Relaxed crystal structures

WRu3B (Pm-3m), relaxed in r2SCAN:
{"group": "Pm-3m", "cell": {"a": 4.017}, "sites": [["W", "1a", 0, 0, 0], ["B", "1b", 0.5, 0.5, 0.5], ["Ru", "3c", 0, 0.5, 0.5]]}

HfOs3B (Pm-3m), relaxed in PBEsol:
{"group": "Pm-3m", "cell": {"a": 4.101}, "sites": [["Hf", "1a", 0, 0, 0], ["B", "1b", 0.5, 0.5, 0.5], ["Os", "3c", 0, 0.5, 0.5]]}

UOs3B (Pm-3m), relaxed in PBEsol:
{"group": "Pm-3m", "cell": {"a": 4.162}, "sites": [["U", "1a", 0, 0, 0], ["B", "1b", 0.5, 0.5, 0.5], ["Os", "3c", 0, 0.5, 0.5]]}

PaOs3B (P-6m2), relaxed in r2SCAN:
{"group": "P-6m2", "cell": {"a": 5.355, "c": 3.043}, "sites": [["Pa", "1a", 0, 0, 0], ["B", "1c", "1/3", "2/3", 0], ["Os", "3k", 0.5066, 0.4934, 0.5]]}

PaOs3B (P63/mmc), relaxed in r2SCAN:
{"group": "P6_3/mmc", "cell": {"a": 5.909, "c": 9.876}, "sites": [["Pa", "2a", 0, 0, 0], ["Pa", "2c", "1/3", "2/3", 0.25], ["B", "4f", "1/3", "2/3", 0.6265], ["Os", "6g", 0.5, 0, 0], ["Os", "6h", 0.8345, 0.669, 0.25]]}
